Relaxed surfaces of LaTa7O19 (P-6c2)

Miller indices refer to the conventional cell with roughly a = 6.2 Å, c = 20.0 Å. A slab's termination, or an adsorbate's site, needn't be the most stable one. Unless it was free, the lattice is the bulk crystal's, which may come from another functional.

A (10-16) slab (8 La, 152 O and 56 Ta atoms), relaxed in r2SCAN with the first 78 atoms held:
216
Lattice="6.2429 0 0 0 38.124 0 0 0 26.9849" pbc="T T F"
O 5.477 16.17 11.48
O 3.887 35.232 11.48
O 1.44 12.297 11.606
O 1.681 31.359 11.606
O 4.656 8.411 11.74
O 4.708 27.473 11.74
Ta 0.88 8.447 11.778
Ta 2.241 27.509 11.778
O 1.519 4.527 11.872
O 1.603 23.589 11.872
Ta 4.002 15.019 12.13
Ta 5.362 34.081 12.13
O 4.161 11.351 12.19
O 1.535 15.036 12.18
O 4.121 18.668 12.204
O 5.204 30.413 12.19
O 1.587 34.098 12.18
O 5.244 37.73 12.204
O 0 6.658 12.327
O 3.121 25.72 12.327
O 2.352 7.282 12.437
O 0.769 26.344 12.437
O 3.725 3.054 12.781
Ta 4.234 6.784 12.805
O 1.519 17.779 12.753
O 5.639 22.116 12.781
Ta 5.131 25.846 12.805
O 1.603 36.841 12.753
La 3.121 0.661 12.906
O 5.473 13.908 12.876
La 0 19.723 12.906
O 3.891 32.97 12.876
Ta 1.112 13.356 13.157
Ta 2.009 32.418 13.157
O 0.642 9.228 13.501
O 3.121 13.726 13.484
O 2.48 28.29 13.501
O 0 32.788 13.484
Ta 1.129 5.486 13.606
Ta 1.993 24.548 13.606
O 3.725 16.306 13.662
O 5.639 35.368 13.662
O 0 11.82 13.828
O 3.121 30.882 13.828
O 5.477 4.944 13.88
O 3.121 5.497 13.877
Ta 3.121 18.189 13.852
O 3.887 24.006 13.88
O 0 24.559 13.877
Ta 0 37.251 13.852
Ta 4.25 12.058 13.958
Ta 5.114 31.12 13.958
O 0.999 0.816 14.163
O 2.122 19.878 14.163
O 2.356 11.57 14.32
O 0.765 30.632 14.32
O 4.562 7.696 14.446
O 4.802 26.758 14.446
O 1.535 3.81 14.581
Ta 4.002 3.847 14.618
O 1.587 22.872 14.581
Ta 5.362 22.909 14.618
O 4.724 18.989 14.712
O 4.64 38.051 14.712
O 1.039 6.751 15.03
Ta 0.88 10.419 14.97
O 4.656 10.436 15.02
O 0.999 14.068 15.044
O 2.082 25.813 15.03
Ta 2.241 29.481 14.97
O 4.708 29.498 15.02
O 2.122 33.13 15.044
O 3.121 2.057 15.167
O 0 21.119 15.167
O 5.473 2.682 15.277
O 3.891 21.744 15.277
O 4.64 13.179 15.593
O 4.724 32.241 15.593
O 6.149 7.545 7.099
O 3.216 26.607 7.099
O 1.193 17.996 7.541
O 1.929 37.058 7.541
O 2.794 13.809 7.625
O 0.327 32.871 7.625
O 5.555 13.819 7.71
O 3.809 32.881 7.71
O 3.522 1.18 7.937
O 5.843 20.242 7.937
O 0.562 1.383 8.125
O 2.56 20.445 8.125
Ta 1.064 14.434 8.178
Ta 2.058 33.496 8.178
O 1.031 10.19 8.344
O 2.09 29.252 8.344
Ta 6.201 8.635 8.455
Ta 3.163 27.697 8.455
O 4.425 17.177 8.583
O 4.939 36.239 8.583
Ta 1.987 0.159 8.74
Ta 5.068 1.795 8.74
Ta 1.134 19.221 8.74
Ta 4.296 20.857 8.74
Ta 4.155 13.065 8.858
Ta 5.209 32.127 8.858
O 4.468 9.133 9.012
O 4.897 28.195 9.012
O 1.024 15.852 9.305
O 2.097 34.914 9.305
O 2.043 4.351 9.39
O 3.056 11.505 9.441
O 1.112 13.205 9.445
O 1.078 23.413 9.39
O 0.065 30.566 9.441
O 2.009 32.267 9.445
O 4.781 3.467 9.59
O 5.403 11.711 9.554
O 4.584 22.529 9.59
O 3.961 30.773 9.554
O 0.631 7.596 9.925
O 2.491 26.658 9.925
Ta 1.136 11.315 9.993
Ta 1.985 30.377 9.993
O 5.101 0.72 10.13
La 0.087 5.257 10.141
O 2.282 18.265 10.098
O 4.264 19.782 10.13
La 3.035 24.319 10.141
O 0.84 37.327 10.098
Ta 4.28 17.732 10.23
Ta 5.084 36.794 10.23
O 4.018 13.997 10.395
O 0 18.256 10.352
O 5.347 33.059 10.395
O 3.121 37.318 10.352
O 2.563 1.918 10.723
Ta 4.203 10.13 10.691
O 0.558 20.98 10.723
Ta 5.161 29.192 10.691
Ta 3.016 3.725 10.833
Ta 0.106 22.787 10.833
O 3.108 16.289 10.946
O 0.014 35.351 10.946
O 2.311 9.625 10.961
O 6.224 10.026 10.952
O 0.81 28.687 10.961
O 3.14 29.088 10.952
Ta 1.168 16.76 11.077
Ta 1.953 35.822 11.077
O 4.175 5.39 11.345
O 5.189 24.452 11.345
Ta 1.079 2.156 15.617
Ta 2.042 21.218 15.617
La 3.02 14.879 15.747
La 0.102 33.941 15.747
O 2.319 9.18 15.763
O 2.403 17.347 15.845
O 0.803 28.242 15.763
O 0.718 36.409 15.845
Ta 4.232 8.757 16.099
Ta 5.132 27.819 16.099
O 0.008 9.163 16.25
O 3.114 28.225 16.25
Ta 4.173 1.024 16.5
O 3.965 4.568 16.485
O 0.712 11.683 16.508
Ta 5.191 20.086 16.5
O 5.4 23.63 16.485
O 2.409 30.745 16.508
O 2.209 0.515 16.731
O 0.913 19.577 16.731
Ta 1.174 7.639 16.811
O 5.233 18.025 16.766
Ta 1.948 26.701 16.811
O 4.131 37.087 16.766
O 6.137 0.715 16.856
Ta 0.041 13.522 16.899
O 3.228 19.777 16.856
Ta 3.081 32.584 16.899
O 1.185 5.596 17.091
O 5.431 7.084 17.131
O 3.101 7.202 17.076
O 1.937 24.658 17.091
O 3.934 26.146 17.131
O 0.021 26.264 17.076
O 5.103 15.293 17.301
O 4.262 34.355 17.301
O 1.244 2.938 17.424
Ta 2.164 18.276 17.417
O 1.878 22 17.424
Ta 0.957 37.338 17.417
O 1.531 14.439 17.511
O 1.59 33.501 17.511
Ta 4.222 5.759 17.829
O 4.223 9.624 17.782
Ta 5.143 24.821 17.829
O 5.141 28.686 17.782
O 4.134 1.983 17.967
O 5.23 21.045 17.967
Ta 5.261 16.935 18.143
Ta 4.104 35.997 18.143
Ta 1.168 4.492 18.438
La 6.15 10.461 18.414
Ta 1.954 23.554 18.438
La 3.214 29.523 18.414
O 1.118 8.42 18.5
O 5.674 12.743 18.465
O 2.003 27.482 18.5
O 3.691 31.805 18.465
O 0.773 17.512 18.62
O 2.349 36.574 18.62
O 3.541 17.563 18.696
O 5.824 36.625 18.696
O 5.664 5.019 18.982
O 3.7 24.081 18.982
O 2.821 5.176 19.119
O 0.301 24.238 19.119

A (11-23) slab (8 La, 152 O and 56 Ta atoms), relaxed in r2SCAN with the first 86 atoms held:
216
Lattice="10.813 0 0 5.4065 22.1097 0 0 0 28.6686" pbc="T T F"
Ta 1.812 0.565 12.064
Ta 12.625 11.535 12.246
O 3.133 4.636 12.339
O 11.287 4.634 12.342
O 5.177 2.502 12.352
O 5.881 15.679 12.362
O 8.539 15.678 12.366
O 14.646 17.779 12.424
Ta 5.263 11.437 12.456
Ta 9.145 11.43 12.471
O 9.472 2.332 12.715
O 5.407 21.873 12.662
O 7.206 11.212 12.817
O 12.384 13.336 12.824
La 5.407 7.75 12.95
Ta 9.011 7.75 12.95
O 14.417 15.093 12.937
O 3.604 0.406 12.962
O 1.571 2.164 13.075
O 7.206 4.288 13.082
O 9.472 13.167 13.184
O 10.813 15.736 13.238
Ta 5.263 4.062 13.444
Ta 9.145 4.069 13.429
O 5.177 12.998 13.548
O 9.239 19.83 13.475
O 11.287 21.93 13.537
O 13.946 21.931 13.534
O 3.133 10.864 13.561
O 11.287 10.865 13.557
Ta 1.812 3.964 13.654
Ta 12.625 14.934 13.835
O 9.239 6.028 13.914
O 4.878 19.61 13.946
O 7.509 8.537 13.984
Ta 5.263 14.836 14.045
O 5.407 10.158 14.075
Ta 9.145 14.829 14.06
O 10.285 8.369 14.342
O 12.915 19.442 14.304
O 7.206 21.583 14.277
O 3.604 3.377 14.351
O 4.878 5.808 14.385
O 9.011 10.8 14.376
O 7.206 14.703 14.449
O 12.915 16.845 14.423
La 10.813 18.143 14.363
Ta 14.417 18.143 14.363
O 10.813 4.02 14.652
O 2.102 5.64 14.743
Ta 5.263 21.451 14.682
Ta 9.145 21.458 14.667
O 3.833 8.149 14.813
O 4.878 16.677 14.781
Ta 12.625 21.353 14.892
Ta 7.218 10.213 15.073
O 10.583 1.18 15.179
O 5.881 3.312 15.17
O 8.539 3.314 15.166
O 11.287 14.357 15.19
O 13.946 14.356 15.193
Ta 3.738 10.108 15.298
Ta 10.67 10.115 15.283
O 9.239 16.457 15.252
O 4.066 1.01 15.543
O 10.813 20.551 15.489
O 12.613 9.889 15.645
O 6.977 12.014 15.652
Ta 3.604 6.428 15.777
La 10.813 6.428 15.777
O 9.011 13.771 15.765
O 14.417 21.194 15.79
O 6.977 0.841 15.903
O 1.8 2.966 15.91
O 4.066 11.845 16.012
O 5.407 14.414 16.065
Ta 3.738 2.747 16.256
Ta 10.67 2.74 16.271
O 14.646 18.508 16.303
O 5.881 9.543 16.385
O 8.539 9.542 16.388
O 10.583 11.675 16.375
O 5.881 20.607 16.365
O 8.539 20.609 16.361
Ta 7.218 2.642 16.481
Ta 7.218 13.612 16.663
O 8.8 2.633 7.799
O 3.756 0.366 7.938
O 5.48 2.494 7.969
O 10.127 0.262 8.093
O 12.929 19.919 8.241
O 5.432 12.953 8.387
O 8.683 13.039 8.426
O 1.669 2.074 8.501
O 7.392 0.317 8.593
Ta 7.273 2.26 8.738
La 10.859 21.014 8.689
O 10.504 10.944 8.82
Ta 14.347 20.969 8.796
Ta 3.739 1.899 8.893
Ta 10.641 1.902 8.942
O 12.825 8.55 8.991
O 4.882 19.711 9.075
O 3.974 10.695 9.19
O 12.829 12.75 9.174
O 6.308 6.546 9.311
Ta 7.003 13.06 9.419
O 10.685 3.824 9.492
O 3.733 4.011 9.516
Ta 3.775 12.637 9.549
O 9.263 19.325 9.537
O 9.158 6.246 9.645
Ta 10.184 12.576 9.559
O 7.068 3.851 9.849
O 5.296 1.137 9.938
La 10.741 8.84 9.94
O 6.981 14.786 9.91
O 8.871 1.797 10.119
Ta 3.332 9.156 10.1
O 8.893 16.527 10.101
O 3.956 14.524 10.234
O 1.695 5.859 10.333
O 10.598 14.409 10.345
O 5.309 17.012 10.341
Ta 7.305 5.635 10.419
Ta 10.582 5.295 10.58
Ta 3.538 5.416 10.644
O 0.282 1.052 10.687
O 2.938 1.28 10.695
O 3.945 7.412 10.688
O 8.537 12.201 10.682
O 14.34 21.122 10.72
O 5.904 12.252 10.804
Ta 7.056 16.439 11.018
O 12.746 9.826 11.221
Ta 10.292 16.088 11.224
Ta 14.527 16.096 11.246
O 12.645 16.221 11.19
O 10.422 20.928 11.166
O 10.85 11.752 11.287
Ta 9.081 19.549 11.313
La 5.343 19.55 11.267
O 3.513 12.139 11.445
O 7.536 20.781 11.429
O 9.01 4.715 11.574
O 4.769 9.749 11.619
O 7.45 18.185 11.581
O 7.198 0.845 11.67
Ta 9.127 0.759 11.732
O 5.379 5.398 11.719
O 10.384 7.26 11.681
Ta 5.347 0.704 11.821
O 7.534 7.096 11.896
O 10.332 17.971 11.869
O 9.276 9.568 11.954
O 3.887 4.666 16.801
O 2.153 7.074 16.923
Ta 10.68 13.502 16.926
Ta 3.599 13.577 16.872
O 10.286 18.223 16.981
O 5.026 6.971 17.143
O 10.81 8.825 17.13
O 12.561 13.631 17.126
Ta 9.058 16.706 17.074
O 10.198 4.459 17.174
O 3.599 9.492 17.245
La 5.241 16.722 17.206
O 8.932 2.047 17.32
O 7.487 15.477 17.303
O 7.494 18.003 17.3
Ta 14.521 20.195 17.444
O 5.433 2.538 17.542
O 7.395 4.339 17.542
Ta 10.311 20.236 17.473
O 12.634 20.043 17.559
O 10.176 15.364 17.7
Ta 7.065 19.865 17.682
O 0.502 1.893 17.944
O 9.301 6.807 18.005
Ta 5.178 8.704 18.024
Ta 8.969 8.713 18.026
O 8.715 12.907 18.012
O 3.126 1.991 18.099
O 3.958 15.016 18.056
O 5.952 12.993 18.241
O 5.311 19.187 18.348
O 7.113 8.443 18.441
Ta 12.762 8.385 18.389
O 3.309 12.195 18.421
O 10.597 21.874 18.381
O 14.786 21.722 18.54
Ta 8.794 4.981 18.649
O 8.919 19.745 18.615
La 5.415 5.027 18.77
O 6.947 21.428 18.837
O 11.117 12.88 18.874
Ta 9.192 1.497 19.178
Ta 4.749 1.561 19.194
O 3.721 7.963 19.164
Ta 1.582 1.072 19.306
O 9.227 10.125 19.268
O 12.501 10.2 19.262
O 5.274 10.35 19.336
O 11.746 7.466 19.462
Ta 4.823 12.079 19.473
O 7.444 1.387 19.575
O 9.377 3.465 19.592
O 7.442 5.625 19.725
Ta 9.352 11.984 19.67
Ta 12.483 11.876 19.918
O 5.108 3.12 20.077
O 3.261 1.045 20.311
O 10.857 1.2 20.366
O 8.009 12.434 20.689
O 3.376 12.232 20.84
O 10.948 11.745 20.973

A (10-11) slab (4 La, 76 O and 28 Ta atoms), relaxed in r2SCAN with the first 43 atoms held:
108
Lattice="6.2429 0 0 3.1214 20.7455 0 0 0 26.5429" pbc="T T F"
O 3.121 1.157 11.306
Ta 7.371 15.879 11.408
O 8.365 20.31 11.423
O 3.725 9.919 11.493
O 3.121 15.616 11.475
Ta 5.131 1.577 11.567
O 7.762 17.815 11.832
O 7.012 5.409 11.963
O 5.477 15.771 12.006
O 4.802 3.365 12.14
O 7.778 11.702 12.288
Ta 4.002 11.754 12.29
Ta 3.121 18.867 12.353
O 4.724 20.038 12.432
Ta 5.131 5.199 12.545
O 3.121 5.693 12.53
Ta 1.993 1.179 13.04
O 3.763 13.503 13.012
O 6.243 1.372 13.23
O 2.082 3.076 13.213
La 3.121 8.259 13.223
Ta 4.002 15.377 13.268
O 7.778 15.423 13.292
O 5.244 7.01 13.433
O 3.725 17.364 13.503
O 3.887 0.972 13.611
O 5.473 11.356 13.568
O 3.121 10.826 13.916
Ta 1.993 4.802 14.018
O 7.242 9.233 14.033
O 6.243 4.539 14.085
O 8.761 19.587 14.103
Ta 7.355 11.245 14.177
O 1.603 6.738 14.442
O 3.887 4.693 14.616
O 5.473 15.078 14.572
O 7.683 13.034 14.749
O 1.587 0.624 14.898
Ta 5.362 0.677 14.9
Ta 6.243 7.79 14.963
O 4.64 8.961 15.042
O 3.121 15.361 15.14
Ta 7.355 14.867 15.155
O 3.583 12.658 7.474
O 3.318 2.308 7.692
O 5.336 4.645 7.715
O 0.516 1.99 8.101
Ta 5.042 2.836 8.092
O 2.185 8.732 8.067
La 6.444 9.824 8.07
O 3.172 5.871 8.742
O 6.413 12.174 8.688
O 3.465 16.823 8.681
O 4.919 8.031 8.769
Ta 5.037 6.157 8.944
O 2.478 0.114 9.022
O 4.363 10.5 8.973
Ta 4.446 12.605 8.983
Ta 2.023 1.843 9.338
O 4.729 14.423 9.428
O 6.913 6.088 9.46
Ta 3.116 9.164 9.616
O 4.769 2.518 9.833
O 7.773 10.317 9.929
O 6.369 16.783 9.908
Ta 4.443 16.228 9.99
O 2.287 3.741 10.094
Ta 2.213 5.6 10.448
Ta 7.335 12.266 10.459
O 3.1 12.41 10.461
O 7.346 14.159 10.561
La 6.211 19.284 10.614
O 4.658 5.664 10.713
O 0.681 1.61 10.808
O 2.705 7.624 10.76
O 4.175 18.089 10.938
O 5.506 12.103 11.113
O 5.544 2.411 15.724
Ta 4.109 10.843 15.71
Ta 5.361 4.385 15.848
O 6.178 11.238 15.811
O 4.046 12.725 15.864
O 3.848 0.049 16.015
O 1.425 4.215 16.006
O 7.179 16.687 16.04
La 3.098 18.035 15.999
O 5.716 6.239 16.077
O 2.296 10.653 16.332
O 3.262 20.402 16.506
Ta 2.069 0.02 16.643
O 6.154 14.057 16.579
O 6.84 8.632 16.732
Ta 4.07 14.458 16.722
O 4.588 16.299 17.127
O 5.314 18.874 17.23
O 4.132 4.136 17.334
O 2.241 14.319 17.331
Ta 6.73 10.398 17.368
Ta 2.354 3.503 17.527
O 4.843 10.344 17.532
O 2.138 1.583 17.704
Ta 6.429 17.252 17.665
O 7.93 18.196 17.985
Ta 6.685 13.867 18.343
O 4.809 13.823 18.513
O 7.086 11.98 18.576
O 1.616 4.218 18.906
O 6.72 15.75 18.879

A (0001) slab with H added as an adsorbate (1 H, 4 La, 76 O and 28 Ta atoms, net moment 1 μB), relaxed in r2SCAN with the first 29 atoms held:
109
Lattice="6.2429 0 0 0 10.813 0 0 0 35.6686" pbc="T T F"
O 5.282 9.438 6.393
O 1.776 10.764 6.431
O 2.446 6.571 6.578
O 6.16 3.576 7.783
Ta 5.262 9.034 8.052
Ta 2.077 10.707 8.112
O 3.895 0.778 8.216
O 3.842 3.425 8.216
O 4.721 6.988 8.158
Ta 2.369 7.192 8.192
O 3.225 9.023 8.161
O 0.838 8.403 8.293
O 1.442 1.922 8.422
Ta 5.433 1.815 8.506
O 0.788 5.601 8.497
Ta 1.857 3.843 8.602
Ta 5.062 5.144 8.563
O 0.012 10.81 8.684
O 3.082 5.445 9.102
O 5.476 2.139 10.319
O 1.57 3.715 10.418
O 5.265 4.895 10.401
O 4.81 9.214 10.394
O 2.172 10.37 10.414
O 2.482 7.536 10.475
Ta 3.178 9.063 11.348
La 0.067 10.692 11.478
La 3.039 5.549 11.599
Ta 6.175 3.597 11.752
O 0.556 2.071 12.665
O 4.563 3.825 12.69
O 0.939 4.896 12.685
O 3.769 7.525 12.723
O 1.529 9.241 12.716
O 4.15 10.316 12.707
O 3.107 5.417 14.217
O 6.236 10.804 14.261
O 2.36 0.59 14.602
O 1.542 7.169 14.631
Ta 4.019 7.25 14.63
O 5.525 8.45 14.629
Ta 1.132 9.082 14.607
Ta 4.176 10.741 14.59
O 4.675 1.847 14.653
O 2.288 3.226 14.679
O 5.435 5.797 14.679
Ta 0.808 1.787 14.762
Ta 4.224 3.811 14.792
Ta 1.14 5.211 14.795
O 6.218 3.598 14.888
O 3.128 9.041 14.914
O 1.05 9.465 16.54
O 4.529 10.605 16.532
O 0.641 1.597 16.6
O 4.153 4.05 16.628
O 1.407 5.188 16.625
O 3.753 6.99 16.564
O 0.004 3.631 18.254
O 3.1 9.005 18.278
Ta 3.943 7.196 18.4
Ta 1.103 9.207 18.38
Ta 4.255 10.625 18.36
O 2.317 0.413 18.48
Ta 0.892 1.837 18.531
O 4.66 1.775 18.518
O 1.546 7.241 18.506
O 5.421 8.617 18.47
O 2.389 3.06 18.563
Ta 4.253 3.678 18.56
Ta 1.067 5.328 18.553
O 5.484 5.971 18.552
O 6.227 0.012 18.935
O 3.115 5.396 18.915
O 0.609 2.108 20.454
O 4.645 3.825 20.463
O 1.016 4.909 20.464
O 3.704 7.465 20.478
O 1.45 9.25 20.459
O 4.087 10.342 20.459
Ta 3.108 9.012 21.403
La 6.195 0.073 21.557
La 3.189 5.316 21.677
Ta 0.067 3.671 21.765
O 4.666 9.17 22.732
O 5.66 2.114 22.764
O 1.677 3.814 22.754
O 5.296 4.941 22.753
O 2.402 7.552 22.821
O 2.187 10.334 22.752
O 6.211 0.027 24.145
O 3.132 5.398 24.464
Ta 2.301 7.278 24.648
Ta 4.963 9.257 24.585
Ta 1.971 10.546 24.581
O 3.908 2.935 24.743
O 3.956 0.256 24.779
Ta 5.447 1.831 24.796
O 4.546 7.34 24.779
O 0.782 8.778 24.816
O 1.58 1.614 24.919
O 0.055 3.621 24.943
Ta 2.101 3.63 25.036
Ta 5.198 5.365 25.02
O 0.783 6.172 24.969
O 3.031 9.015 25.459
O 5.648 1.478 26.651
O 2.113 3.883 26.735
O 4.895 5.27 26.706
H 6.115 1.999 27.312

A (0001) slab with H added as an adsorbate (1 H, 4 La, 76 O and 28 Ta atoms, net moment 1 μB), relaxed in r2SCAN with the first 29 atoms held:
109
Lattice="6.2429 0 0 0 10.813 0 0 0 35.6686" pbc="T T F"
O 5.282 9.438 6.393
O 1.776 10.764 6.431
O 2.446 6.571 6.578
O 6.16 3.576 7.783
Ta 5.262 9.034 8.052
Ta 2.077 10.707 8.112
O 3.895 0.778 8.216
O 3.842 3.425 8.216
O 4.721 6.988 8.158
Ta 2.369 7.192 8.192
O 3.225 9.023 8.161
O 0.838 8.403 8.293
O 1.442 1.922 8.422
Ta 5.433 1.815 8.506
O 0.788 5.601 8.497
Ta 1.857 3.843 8.602
Ta 5.062 5.144 8.563
O 0.012 10.81 8.684
O 3.082 5.445 9.102
O 5.476 2.139 10.319
O 1.57 3.715 10.418
O 5.265 4.895 10.401
O 4.81 9.214 10.394
O 2.172 10.37 10.414
O 2.482 7.536 10.475
Ta 3.178 9.063 11.348
La 0.067 10.692 11.478
La 3.039 5.549 11.599
Ta 6.175 3.597 11.752
O 0.555 2.069 12.664
O 4.561 3.823 12.69
O 0.939 4.893 12.683
O 3.769 7.523 12.721
O 1.528 9.239 12.714
O 4.148 10.308 12.715
O 3.107 5.413 14.215
O 6.237 10.801 14.261
O 2.36 0.582 14.607
O 4.674 1.843 14.649
O 1.537 7.168 14.626
Ta 4.025 7.247 14.624
O 5.523 8.453 14.63
Ta 1.137 9.079 14.603
Ta 4.181 10.735 14.603
O 2.292 3.22 14.681
O 5.437 5.794 14.676
Ta 0.811 1.783 14.761
Ta 4.226 3.806 14.786
Ta 1.143 5.209 14.801
O 6.22 3.595 14.883
O 3.127 9.035 14.921
O 1.037 9.467 16.536
O 4.519 10.614 16.547
O 0.633 1.595 16.597
O 4.159 4.042 16.626
O 1.406 5.186 16.626
O 3.745 6.978 16.551
O 0.003 3.632 18.254
O 3.094 9 18.25
Ta 3.945 7.193 18.382
Ta 1.102 9.206 18.371
Ta 4.25 10.616 18.385
O 2.314 0.406 18.489
Ta 0.895 1.836 18.529
O 2.393 3.058 18.543
O 5.484 5.972 18.546
O 1.543 7.239 18.502
O 5.417 8.616 18.459
O 4.66 1.775 18.555
Ta 4.252 3.683 18.551
Ta 1.067 5.324 18.567
O 6.228 0.009 18.939
O 3.117 5.395 18.899
O 0.634 2.129 20.441
O 3.699 7.471 20.443
O 4.649 3.861 20.465
O 1.032 4.91 20.471
O 1.44 9.218 20.463
O 4.07 10.281 20.467
Ta 3.041 8.941 21.434
La 6.139 0.126 21.539
La 3.158 5.367 21.699
Ta 6.236 3.654 21.762
O 5.565 2.153 22.677
O 4.698 9.173 22.736
O 1.647 3.793 22.81
O 5.289 4.965 22.772
O 2.456 7.573 22.785
O 2.112 10.327 22.756
O 6.171 0.084 24.067
O 3.099 5.401 24.306
Ta 4.949 9.29 24.559
Ta 1.914 10.59 24.571
O 3.874 0.261 24.655
Ta 2.218 7.303 24.709
O 4.58 7.379 24.73
O 3.833 2.965 24.791
O 1.535 1.659 24.929
Ta 5.44 1.81 24.947
Ta 2.078 3.663 24.856
O 0.045 3.66 25.017
Ta 5.135 5.401 24.959
O 0.707 6.201 24.957
O 0.667 8.894 24.98
O 3.011 9.052 25.386
O 5.528 1.252 26.584
O 2.177 4.229 26.63
O 4.651 5.265 26.623
H 3.039 4.555 26.98

A (0001) slab with H added as an adsorbate (1 H, 4 La, 76 O and 28 Ta atoms, net moment 1 μB), relaxed in r2SCAN with the first 29 atoms held:
109
Lattice="6.2429 0 0 0 10.813 0 0 0 35.6686" pbc="T T F"
O 5.282 9.438 6.393
O 1.776 10.764 6.431
O 2.446 6.571 6.578
O 6.16 3.576 7.783
Ta 5.262 9.034 8.052
Ta 2.077 10.707 8.112
O 3.895 0.778 8.216
O 3.842 3.425 8.216
O 4.721 6.988 8.158
Ta 2.369 7.192 8.192
O 3.225 9.023 8.161
O 0.838 8.403 8.293
O 1.442 1.922 8.422
Ta 5.433 1.815 8.506
O 0.788 5.601 8.497
Ta 1.857 3.843 8.602
Ta 5.062 5.144 8.563
O 0.012 10.81 8.684
O 3.082 5.445 9.102
O 5.476 2.139 10.319
O 1.57 3.715 10.418
O 5.265 4.895 10.401
O 4.81 9.214 10.394
O 2.172 10.37 10.414
O 2.482 7.536 10.475
Ta 3.178 9.063 11.348
La 0.067 10.692 11.478
La 3.039 5.549 11.599
Ta 6.175 3.597 11.752
O 0.558 2.068 12.664
O 4.562 3.822 12.689
O 0.94 4.893 12.682
O 3.769 7.523 12.721
O 1.528 9.24 12.714
O 4.149 10.308 12.715
O 3.108 5.413 14.216
O 6.239 10.801 14.26
O 2.363 0.583 14.606
O 4.677 1.842 14.65
O 1.538 7.168 14.624
Ta 4.025 7.246 14.624
O 5.524 8.453 14.631
Ta 1.138 9.078 14.603
Ta 4.183 10.735 14.603
O 2.293 3.22 14.678
O 5.437 5.793 14.679
Ta 0.814 1.784 14.753
Ta 4.228 3.807 14.792
Ta 1.144 5.208 14.8
O 6.221 3.593 14.882
O 3.128 9.036 14.921
O 3.74 6.978 16.549
O 1.038 9.468 16.536
O 4.522 10.614 16.549
O 0.638 1.595 16.596
O 4.159 4.036 16.629
O 1.406 5.182 16.623
O 3.096 8.998 18.248
O 0.005 3.63 18.254
Ta 3.94 7.19 18.381
Ta 1.106 9.208 18.371
Ta 4.256 10.61 18.387
O 2.315 0.4 18.49
Ta 0.898 1.832 18.517
O 5.479 5.976 18.533
O 1.542 7.242 18.498
O 5.416 8.621 18.462
O 4.667 1.77 18.559
O 2.398 3.044 18.55
Ta 4.255 3.678 18.563
Ta 1.06 5.33 18.565
O 6.234 0.009 18.946
O 3.111 5.39 18.892
O 0.638 2.131 20.443
O 3.694 7.46 20.442
O 4.648 3.871 20.468
O 1.011 4.924 20.463
O 1.451 9.21 20.463
O 4.078 10.271 20.471
Ta 3.053 8.932 21.436
La 6.158 0.103 21.546
La 3.135 5.331 21.695
Ta 0.034 3.6 21.759
O 5.578 2.118 22.668
O 4.729 9.145 22.725
O 1.64 3.778 22.758
O 5.275 4.935 22.826
O 2.482 7.556 22.793
O 2.135 10.311 22.764
O 6.194 0.046 24.079
O 3.1 5.384 24.322
Ta 4.98 9.245 24.547
Ta 1.943 10.56 24.589
O 3.903 0.211 24.673
Ta 2.231 7.259 24.704
O 4.638 7.315 24.683
O 3.899 2.95 24.753
Ta 5.177 5.333 24.835
O 1.566 1.601 24.991
Ta 5.461 1.785 24.958
O 0.064 3.636 24.992
Ta 2.122 3.638 24.993
O 0.7 6.141 24.961
O 0.697 8.85 24.991
O 3.047 8.989 25.368
O 5.507 1.271 26.61
O 4.625 5.189 26.595
O 2.255 4.123 26.662
H 3.797 4.771 26.948
